Relaxed structures: R-3m HgIn(10-14) on Pmc21 AlGaN2(010) [wurtzite (10-10)]

3 cells of HgIn(10-14) on 4 of AlGaN2(010), with [20-2-1] along [10-1]; the film is strained by +0.9% and −5.0% in the plane and +3.5% along its normal. The learned potential PET-MAD placed the film on the substrate, for up to three pairs of terminations. DFT then relaxed up to 6 Å on each side of the interface, with the rest of the substrate held and the rest of the film rigid, and the same atoms of each slab alone.

The interface (32 Al, 32 Ga, 18 Hg, 18 In and 64 N atoms), relaxed in r2SCAN+rVV10:
164
Lattice="3.1415 5.0877 0 -9.4244 5.0877 0 0 0 48" pbc="T T F"
N -3.141 1.965 6.866
N 0 1.965 6.866
N -6.283 7.053 6.866
N -3.141 7.053 6.866
Ga 0 0.17 7.079
Ga -6.283 5.258 7.079
Ga -3.142 5.258 7.079
Ga 0 5.258 7.079
Al -1.57 2.531 7.628
Al -7.852 7.619 7.628
Al -4.711 7.619 7.628
Al -1.57 7.619 7.628
N -7.853 4.422 7.734
N -4.712 4.422 7.734
N -1.57 4.422 7.734
N 1.571 4.422 7.734
N -1.571 1.895 9.47
N -7.854 6.983 9.47
N -4.713 6.983 9.47
N -1.571 6.983 9.47
Al -7.854 5.1 9.554
Al -4.712 5.1 9.554
Al -1.571 5.1 9.554
Al 1.571 5.1 9.554
Ga -3.142 2.53 10.397
Ga 0 2.53 10.397
N -6.283 4.499 10.379
N -3.142 4.499 10.379
N 0 4.499 10.379
Ga -6.283 7.618 10.397
Ga -3.142 7.618 10.397
N -6.283 9.587 10.379
Ga 0 0.002 12.237
Ga -6.283 5.09 12.237
Ga -3.142 5.09 12.237
Ga 0 5.09 12.237
N -3.142 1.963 12.266
N 0 1.963 12.266
N -6.283 7.051 12.266
N -3.142 7.051 12.266
Al -4.712 2.544 13.138
Al -1.571 2.544 13.138
Al 1.571 2.544 13.138
Al -4.712 7.632 13.138
N -7.854 4.433 13.175
N -4.712 4.433 13.175
N -1.571 4.433 13.175
N 1.571 4.433 13.175
N -1.571 1.889 14.903
Al -7.854 5.088 14.941
Al -4.712 5.088 14.941
Al -1.571 5.088 14.941
Al 1.571 5.088 14.941
N -7.854 6.977 14.903
N -4.712 6.976 14.903
N -1.571 6.976 14.903
Ga -3.142 2.546 15.842
Ga 0 2.546 15.842
N -6.283 4.507 15.813
N -3.142 4.507 15.813
N 0 4.507 15.813
Ga -6.283 7.634 15.842
Ga -3.141 7.634 15.842
N -6.283 9.595 15.813
Ga 0 0.002 17.672
N -3.142 1.963 17.701
N 0 1.963 17.701
Ga -6.283 5.09 17.672
Ga -3.142 5.09 17.672
Ga 0 5.09 17.672
N -6.283 7.051 17.701
N -3.142 7.051 17.701
Al -4.712 2.544 18.573
Al -1.571 2.544 18.573
Al 1.571 2.544 18.573
N -7.854 4.433 18.611
N -4.712 4.433 18.611
N -1.571 4.433 18.611
N 1.571 4.433 18.611
Al -4.712 7.632 18.573
N -1.571 1.889 20.338
N -7.854 6.977 20.338
N -4.712 6.976 20.338
N -1.571 6.976 20.338
Al -7.854 5.088 20.376
Al -4.712 5.088 20.376
Al -1.571 5.088 20.376
Al 1.571 5.088 20.376
N -6.283 4.507 21.248
N -3.142 4.507 21.248
N 0 4.507 21.248
N -6.283 9.595 21.248
Ga -3.142 2.546 21.277
Ga 0 2.546 21.277
Ga -6.283 7.634 21.277
Ga -3.141 7.634 21.277
N -3.139 1.966 23.138
N -0.003 1.958 23.128
Ga -6.293 5.089 23.103
Ga -3.144 5.086 23.108
Ga 0.003 5.094 23.104
Ga 3.138 5.087 23.112
N -6.286 7.049 23.124
N -3.144 7.047 23.14
Al 1.57 2.548 23.982
Al -4.713 2.556 24.004
Al -1.565 2.552 24.001
N -7.859 4.431 24.044
N -4.729 4.442 24.021
N -1.56 4.439 24.017
Al -4.722 7.633 24
N 1.566 4.437 24.051
N -7.854 6.95 25.738
N -1.555 1.875 25.79
Al -7.856 5.062 25.829
Al -4.702 5.076 25.811
Al -1.595 5.086 25.801
Al 1.555 5.079 25.84
N -4.743 6.979 25.781
N -1.554 6.979 25.786
N -3.144 4.516 26.585
Ga -3.128 2.65 26.652
Ga 0.029 2.558 26.665
N -6.277 4.475 26.675
N -0.03 4.479 26.666
Ga -6.316 7.641 26.704
Ga -3.147 7.627 26.691
N -6.293 9.574 26.679
In -0.521 4.907 28.811
In -5.977 5.141 28.77
In 3.024 4.972 28.862
Hg -3.307 6.462 28.983
Hg -7.889 7.412 29.086
Hg -2.513 2.52 29.226
Hg -4.505 8.894 30.824
In -4.006 4.283 31.127
In -0.362 2.931 31.369
Hg 1.302 5.429 31.353
Hg -1.928 6.557 31.488
In -6.549 6.881 31.638
In -3.881 7.665 33.532
Hg -2.16 3.734 33.604
Hg -5.37 5.011 33.637
In -6.818 9.301 33.673
Hg 0.913 1.678 33.766
In -0.343 6.152 33.843
In -0.881 1.999 36.024
In -4.023 3.695 36.024
Hg 0.689 4.543 36.024
In -7.164 5.391 36.024
Hg -2.452 6.239 36.024
Hg -5.594 7.935 36.024
In -1.236 4.752 38.342
In -4.378 6.448 38.342
In -7.519 8.144 38.342
Hg -2.778 2.257 38.451
Hg -5.92 3.953 38.451
Hg -9.061 5.649 38.451
In 1.109 5.163 40.614
In -2.032 6.859 40.614
In -5.174 8.554 40.614
Hg -0.449 2.615 41.044
Hg -3.59 4.311 41.044
Hg -6.732 6.007 41.044

The strained slab of R-3m HgIn(10-14) alone (18 Hg and 18 In atoms), relaxed in r2SCAN+rVV10:
36
Lattice="3.1415 5.0877 0 -9.4244 5.0877 0 0 0 25.6" pbc="T T F"
Hg 2.659 4.442 6.713
Hg -0.412 5.762 6.82
Hg -4.146 7.464 6.838
In 1.087 1.941 6.937
In -1.845 3.136 6.949
In -5.902 5.024 6.939
In -3.711 4.383 9.11
Hg -2.113 6.927 9.169
Hg -1.607 0.888 9.365
Hg -4.849 9.369 9.363
In -0.062 3.453 9.536
In -6.437 6.85 9.512
Hg -2.356 3.267 11.552
Hg -5.396 4.938 11.566
Hg 0.977 1.734 11.728
In 2.543 4.301 11.73
In -0.726 5.796 11.66
In -3.82 7.49 11.662
In -0.94 1.992 14.02
In -4.082 3.688 14.02
Hg 0.63 4.536 14.02
In -7.223 5.384 14.02
Hg -2.511 6.232 14.02
Hg -5.653 7.928 14.02
In 1.846 3.049 16.338
In -1.295 4.745 16.338
In -4.437 6.441 16.338
Hg 0.304 0.554 16.447
Hg -2.837 2.25 16.447
Hg -5.979 3.946 16.447
In 1.05 5.156 18.609
In -2.092 6.851 18.609
In -5.233 8.547 18.609
Hg -0.508 2.608 19.04
Hg -3.649 4.304 19.04
Hg -6.791 6 19.04
